Relaxed crystal structures

AlZr2SiTe2 (P-4m2), relaxed in r2SCAN:
{"group": "P-4m2", "cell": {"a": 3.842, "c": 8.816}, "sites": [["Zr", "2g", 0, 0.5, 0.2489], ["Si", "1a", 0, 0, 0], ["Al", "1b", 0.5, 0.5, 0], ["Te", "2g", 0, 0.5, 0.6268]]}

Zr2GeSiSbTe (P-4m2), relaxed in r2SCAN:
{"group": "P-4m2", "cell": {"a": 3.758, "c": 18.673}, "sites": [["Zr", "2g", 0, 0.5, 0.1188], ["Zr", "2g", 0, 0.5, 0.6514], ["Si", "2e", 0, 0, 0.2328], ["Ge", "2f", 0.5, 0.5, 0.2329], ["Sb", "2g", 0, 0.5, 0.949], ["Te", "2g", 0, 0.5, 0.4179]]}

Zr2GeSiSbTe (Pmm2), relaxed in r2SCAN:
{"group": "Pmm2", "cell": {"a": 3.824, "b": 3.82, "c": 8.659}, "sites": [["Si", "1a", 0, 0, 0], ["Ge", "1d", 0.5, 0.5, 0.0002], ["Zr", "1b", 0, 0.5, 0.2461], ["Te", "1c", 0.5, 0, 0.3842], ["Sb", "1b", 0, 0.5, 0.6241], ["Zr", "1c", 0.5, 0, 0.7521]]}

NaZr7Si7Te7 (Fmmm), relaxed in r2SCAN:
{"group": "Fmmm", "cell": {"a": 5.211, "b": 36.454, "c": 23.301}, "sites": [["Na", "8h", 0, 0.1422, 0], ["Zr", "8i", 0, 0, 0.1588], ["Zr", "16m", 0, 0.1428, 0.1598], ["Zr", "16m", 0, 0.2856, 0.159], ["Zr", "16m", 0, 0.4288, 0.1589], ["Te", "8i", 0, 0, 0.401], ["Te", "16m", 0, 0.0717, 0.0987], ["Te", "16m", 0, 0.2139, 0.0987], ["Te", "16m", 0, 0.3571, 0.0986], ["Si", "8f", 0.25, 0.25, 0.25], ["Si", "16k", 0.25, 0.0357, 0.25], ["Si", "16k", 0.25, 0.1071, 0.25], ["Si", "16k", 0.25, 0.1785, 0.25]]}

NaHf7Si7Te7 (C2/c), relaxed in r2SCAN:
{"group": "C2/c", "cell": {"a": 8.176, "b": 23.392, "c": 13.208, "beta": 119.75}, "sites": [["Na", "4e", 0, 0.0084, 0.25], ["Hf", "4e", 0, 0.1623, 0.25], ["Hf", "8f", 0.4278, 0.161, 0.5359], ["Hf", "8f", 0.8562, 0.1613, 0.8216], ["Hf", "8f", 0.2858, 0.1613, 0.1078], ["Te", "4e", 0, 0.3993, 0.25], ["Te", "8f", 0.4295, 0.3992, 0.5366], ["Te", "8f", 0.8561, 0.3992, 0.8214], ["Te", "8f", 0.2857, 0.3984, 0.1068], ["Si", "4e", 0, 0.7501, 0.25], ["Si", "8f", 0.4286, 0.7501, 0.5356], ["Si", "8f", 0.8571, 0.7497, 0.8217], ["Si", "8f", 0.2852, 0.7502, 0.1067]]}

LiHf7Si7Te7 (C2/c), relaxed in r2SCAN:
{"group": "C2/c", "cell": {"a": 8.178, "b": 22.127, "c": 13.192, "beta": 119.79}, "sites": [["Li", "4e", 0, 0.0075, 0.25], ["Hf", "4e", 0, 0.1575, 0.25], ["Hf", "8f", 0.4276, 0.1558, 0.5358], ["Hf", "8f", 0.8562, 0.1562, 0.8218], ["Hf", "8f", 0.2857, 0.1561, 0.1079], ["Te", "4e", 0, 0.4078, 0.25], ["Te", "8f", 0.4301, 0.408, 0.5377], ["Te", "8f", 0.8549, 0.4078, 0.8211], ["Te", "8f", 0.2864, 0.4072, 0.1072], ["Si", "4e", 0, 0.7501, 0.25], ["Si", "8f", 0.4285, 0.7501, 0.5355], ["Si", "8f", 0.8568, 0.7496, 0.8217], ["Si", "8f", 0.285, 0.7502, 0.1066]]}

LiHf7Si7Te7 (P2/c), relaxed in r2SCAN:
{"group": "P2/n", "cell": {"a": 8.19, "b": 10.98, "c": 13.211, "beta": 119.76}, "sites": [["Li", "2e", 0.25, 0.4998, 0.25], ["Hf", "2f", 0.75, 0.8104, 0.25], ["Hf", "4g", 0.1773, 0.8105, 0.5372], ["Hf", "4g", 0.606, 0.8115, 0.8223], ["Hf", "4g", 0.034, 0.8118, 0.1074], ["Te", "2f", 0.75, 0.3186, 0.25], ["Te", "4g", 0.1795, 0.3183, 0.5361], ["Te", "4g", 0.6075, 0.3158, 0.8227], ["Te", "4g", 0.0345, 0.3152, 0.1064], ["Si", "2e", 0.25, 0.0003, 0.25], ["Si", "4g", 0.6785, 0.0007, 0.5354], ["Si", "4g", 0.1072, -0.0001, 0.821], ["Si", "4g", 0.5355, -0.0007, 0.107]]}

NaHf5Ti2Si7Te7 (C2/c), relaxed in r2SCAN:
{"group": "C2/c", "cell": {"a": 8.119, "b": 23.288, "c": 13.101, "beta": 119.78}, "sites": [["Na", "4e", 0, 0.0076, 0.25], ["Hf", "4e", 0, 0.1621, 0.25], ["Ti", "8f", 0.4273, 0.1642, 0.5362], ["Hf", "8f", 0.8579, 0.161, 0.822], ["Hf", "8f", 0.2841, 0.1608, 0.1081], ["Te", "4e", 0, 0.3955, 0.25], ["Te", "8f", 0.4219, 0.3987, 0.5346], ["Te", "8f", 0.8575, 0.3981, 0.8249], ["Te", "8f", 0.2781, 0.3977, 0.1054], ["Si", "4e", 0, 0.7498, 0.25], ["Si", "8f", 0.4298, 0.7508, 0.535], ["Si", "8f", 0.8592, 0.7491, 0.8226], ["Si", "8f", 0.2846, 0.7502, 0.1051]]}

NaHf5Ti2Si7Te7 (C2/m), relaxed in r2SCAN:
{"group": "I2/m", "cell": {"a": 8.117, "b": 22.966, "c": 13.1, "beta": 119.75}, "sites": [["Na", "4i", 0.4283, 0, 0.285], ["Hf", "4g", 0, 0.1597, 0], ["Ti", "8j", 0.4281, 0.1639, 0.2857], ["Hf", "8j", 0.8588, 0.1597, 0.5718], ["Hf", "8j", 0.2842, 0.1594, 0.8573], ["Te", "4g", 0, 0.3976, 0], ["Te", "8j", 0.4203, 0.4004, 0.2835], ["Te", "8j", 0.8588, 0.4, 0.5753], ["Te", "8j", 0.2772, 0.4001, 0.8556], ["Si", "4h", 0.5, 0.2497, 0], ["Si", "8j", 0.9296, 0.2506, 0.2852], ["Si", "8j", 0.3593, 0.2495, 0.5724], ["Si", "8j", 0.7853, 0.2501, 0.8557]]}

NaHf5Ti2Si7Te7 (Cc), relaxed in r2SCAN:
{"group": "Cc", "cell": {"a": 8.124, "b": 23.217, "c": 13.104, "beta": 119.75}, "sites": [["Na", "4a", 0.4305, 0.01, 0.5381], ["Hf", "4a", 0.0008, 0.1606, 0.2496], ["Ti", "4a", 0.4282, 0.165, 0.536], ["Ti", "4a", 0.5727, 0.1643, 0.9638], ["Hf", "4a", 0.8581, 0.1605, 0.8222], ["Hf", "4a", 0.1418, 0.1608, 0.6776], ["Hf", "4a", 0.2831, 0.1607, 0.1074], ["Hf", "4a", 0.7158, 0.1606, 0.393], ["Te", "4a", -0.0006, 0.3959, 0.249], ["Te", "4a", 0.4212, 0.3992, 0.5338], ["Te", "4a", 0.5788, 0.3988, 0.9658], ["Te", "4a", 0.8594, 0.3986, 0.8252], ["Te", "4a", 0.1416, 0.3976, 0.6753], ["Te", "4a", 0.2785, 0.3985, 0.106], ["Te", "4a", 0.7219, 0.3979, 0.3939], ["Si", "4a", 0, 0.7499, 0.25], ["Si", "4a", 0.4299, 0.7507, 0.535], ["Si", "4a", 0.5702, 0.7506, 0.9648], ["Si", "4a", 0.8595, 0.7495, 0.8222], ["Si", "4a", 0.141, 0.7494, 0.6778], ["Si", "4a", 0.2851, 0.7498, 0.1054], ["Si", "4a", 0.7147, 0.7501, 0.3943]]}
